Relaxed structures: P-3m1 SrZn2As2(10-11) on F-43m GaAs(110)

2 cells of SrZn2As2(10-11) on 3 of GaAs(110), with [1-210] along [1-10]; the film is strained by +4.5% and −4.9% in the plane and +0.0% along its normal. The learned potential PET-MAD placed the film on the substrate, for up to three pairs of terminations. DFT then relaxed up to 6 Å on each side of the interface, with the rest of the substrate held and the rest of the film rigid, and the same atoms of each slab alone.

The interface (64 As, 36 Ga, 14 Sr and 28 Zn atoms), relaxed in r2SCAN+rVV10:
142
Lattice="3.9949 0 0 0 16.9491 0 0 0 60.48" pbc="T T F"
As 3.987 1.229 7.651
As 3.987 6.878 7.651
As 3.987 12.528 7.651
Ga 1.99 2.421 8.32
Ga 1.99 8.071 8.32
Ga 1.99 13.72 8.32
Ga 3.994 0.015 9.805
Ga 3.994 5.665 9.805
Ga 3.994 11.314 9.805
As 1.995 4.246 9.904
As 1.995 9.896 9.904
As 1.995 15.546 9.904
As 3.994 1.387 11.87
Ga 1.997 2.811 11.902
As 3.994 7.037 11.87
Ga 1.997 8.46 11.902
As 3.994 12.687 11.87
Ga 1.997 14.11 11.902
Ga 0 0 13.884
As 1.998 4.237 13.884
Ga 0 5.65 13.884
As 1.998 9.887 13.884
Ga 0 11.299 13.884
As 1.998 15.537 13.884
As 0 1.412 15.881
Ga 1.998 2.825 15.881
As 0 7.062 15.881
Ga 1.998 8.475 15.881
As 0 12.712 15.881
Ga 1.998 14.124 15.881
Ga 0 0 17.879
As 1.998 4.237 17.879
Ga 0 5.65 17.879
As 1.998 9.887 17.879
Ga 0 11.299 17.879
As 1.998 15.537 17.879
As 0 1.412 19.876
Ga 1.998 2.825 19.876
As 0 7.062 19.876
Ga 1.998 8.475 19.876
As 0 12.712 19.876
Ga 1.998 14.124 19.876
Ga 0 0 21.873
As 1.998 4.237 21.873
Ga 0 5.65 21.873
As 1.998 9.887 21.873
Ga 0 11.299 21.873
As 1.998 15.537 21.873
As 0 1.412 23.871
Ga 1.998 2.825 23.871
As 0 7.062 23.871
Ga 1.998 8.475 23.871
As 0 12.712 23.871
Ga 1.998 14.124 23.871
As 1.997 4.304 25.803
Ga 0 16.872 25.801
Ga 3.994 5.699 25.907
As 1.997 9.875 25.896
Ga 3.994 11.302 25.901
As 1.997 15.453 25.921
As 3.994 1.53 27.642
Ga 1.996 2.902 27.763
Ga 1.996 8.45 27.902
As 3.994 7.026 27.972
As 0 12.654 28.02
Ga 1.997 14.094 28.02
Ga 0 16.804 29.278
Ga 3.993 10.85 29.717
As 1.995 4.045 29.862
Ga 3.993 5.407 29.899
As 1.997 15.631 29.988
As 1.996 9.564 30.08
Zn 1.992 3.731 32.339
Zn 3.988 12.276 32.567
As 3.99 5.189 32.686
Sr 1.992 7.598 32.791
Sr 3.988 15.887 32.804
As 1.991 13.517 32.864
As 1.99 1.382 33.103
As 3.989 9.957 33.194
Zn 3.988 2.498 33.986
Zn 1.991 11.121 34.112
Zn 3.989 5.71 35.218
Zn 1.991 14.069 35.315
As 1.992 6.941 35.978
As 3.989 15.38 35.99
Sr 1.991 0.833 36.204
Sr 3.989 9.324 36.235
As 3.987 3.345 36.346
As 1.99 11.742 36.508
Zn 1.989 4.596 37.168
Zn 3.986 13.071 37.168
Zn 1.994 7.366 38.488
Zn 3.991 15.84 38.488
As 1.995 0.176 39.255
As 3.992 8.65 39.255
Sr 3.99 2.594 39.452
Sr 1.993 11.069 39.452
As 1.99 5.018 39.654
As 3.988 13.493 39.654
Zn 3.986 6.303 40.419
Zn 1.989 14.777 40.419
Zn 1.994 0.598 41.74
Zn 3.991 9.072 41.74
As 3.992 1.883 42.506
As 1.995 10.357 42.506
Sr 1.993 4.301 42.703
Sr 3.99 12.775 42.703
As 3.988 6.725 42.906
As 1.99 15.199 42.906
Zn 1.989 8.01 43.671
Zn 3.986 16.484 43.671
Zn 3.991 2.305 44.992
Zn 1.994 10.779 44.992
As 1.995 3.589 45.758
As 3.992 12.064 45.758
Sr 3.99 6.008 45.955
Sr 1.993 14.482 45.955
As 1.99 8.432 46.157
As 3.988 16.906 46.157
Zn 1.989 1.242 46.922
Zn 3.986 9.716 46.922
Zn 1.994 4.011 48.243
Zn 3.991 12.486 48.243
As 3.99 5.329 48.964
As 1.992 13.804 48.964
Sr 1.988 7.755 49.184
Sr 3.986 16.229 49.184
As 1.99 1.69 49.414
As 3.987 10.164 49.414
Zn 3.988 3.001 50.174
Zn 1.991 11.476 50.174
Zn 3.987 6.024 51.344
Zn 1.99 14.498 51.344
As 1.989 7.136 52.337
As 3.987 15.61 52.337
Sr 1.987 1.065 52.47
Sr 3.985 9.54 52.47
As 3.986 3.421 52.675
As 1.989 11.895 52.675
Zn 1.989 4.744 52.793
Zn 3.987 13.219 52.793

The strained slab of P-3m1 SrZn2As2(10-11) alone (28 As, 14 Sr and 28 Zn atoms), relaxed in r2SCAN+rVV10:
70
Lattice="3.9949 0 0 0 16.9491 0 0 0 33.6" pbc="T T F"
Zn 1.99 3.865 6.748
Zn 3.987 12.34 6.747
As 3.988 5.178 6.82
As 1.99 13.652 6.82
Sr 1.99 7.519 7.045
Sr 3.987 15.994 7.045
As 1.99 1.462 7.177
As 3.987 9.936 7.177
Zn 3.987 2.55 8.148
Zn 1.99 11.025 8.148
Zn 3.989 5.615 9.316
Zn 1.992 14.09 9.316
As 1.992 6.898 10.099
As 3.99 15.372 10.099
Sr 1.991 0.832 10.321
Sr 3.989 9.307 10.321
As 3.989 3.277 10.528
As 1.991 11.752 10.528
Zn 1.991 4.577 11.265
Zn 3.989 13.052 11.265
Zn 1.996 7.347 12.586
Zn 3.994 15.822 12.586
As 1.997 0.157 13.352
As 0 8.632 13.352
Sr 3.993 2.575 13.549
Sr 1.995 11.05 13.549
As 1.993 5 13.752
As 3.99 13.474 13.752
Zn 3.989 6.284 14.517
Zn 1.991 14.759 14.517
Zn 1.996 0.579 15.838
Zn 3.994 9.054 15.838
As 0 1.864 16.604
As 1.997 10.339 16.604
Sr 1.995 4.282 16.801
Sr 3.993 12.757 16.801
As 3.99 6.706 17.003
As 1.993 15.181 17.003
Zn 1.991 7.991 17.768
Zn 3.989 16.465 17.768
Zn 3.994 2.286 19.089
Zn 1.996 10.761 19.089
As 1.997 3.571 19.855
As 0 12.045 19.855
Sr 3.993 5.989 20.053
Sr 1.995 14.464 20.053
As 1.993 8.413 20.255
As 3.99 16.888 20.255
Zn 1.991 1.223 21.02
Zn 3.989 9.698 21.02
Zn 1.996 3.993 22.341
Zn 3.994 12.467 22.341
As 3.992 5.311 23.062
As 1.994 13.785 23.062
Sr 1.991 7.736 23.281
Sr 3.988 16.21 23.281
As 1.992 1.671 23.512
As 3.99 10.146 23.512
Zn 3.991 2.982 24.272
Zn 1.993 11.457 24.272
Zn 3.99 6.005 25.441
Zn 1.992 14.48 25.441
As 1.992 7.117 26.434
As 3.989 15.591 26.434
Sr 1.99 1.046 26.568
Sr 3.987 9.521 26.568
As 3.989 3.402 26.772
As 1.992 11.877 26.772
Zn 1.992 4.726 26.891
Zn 3.989 13.2 26.891
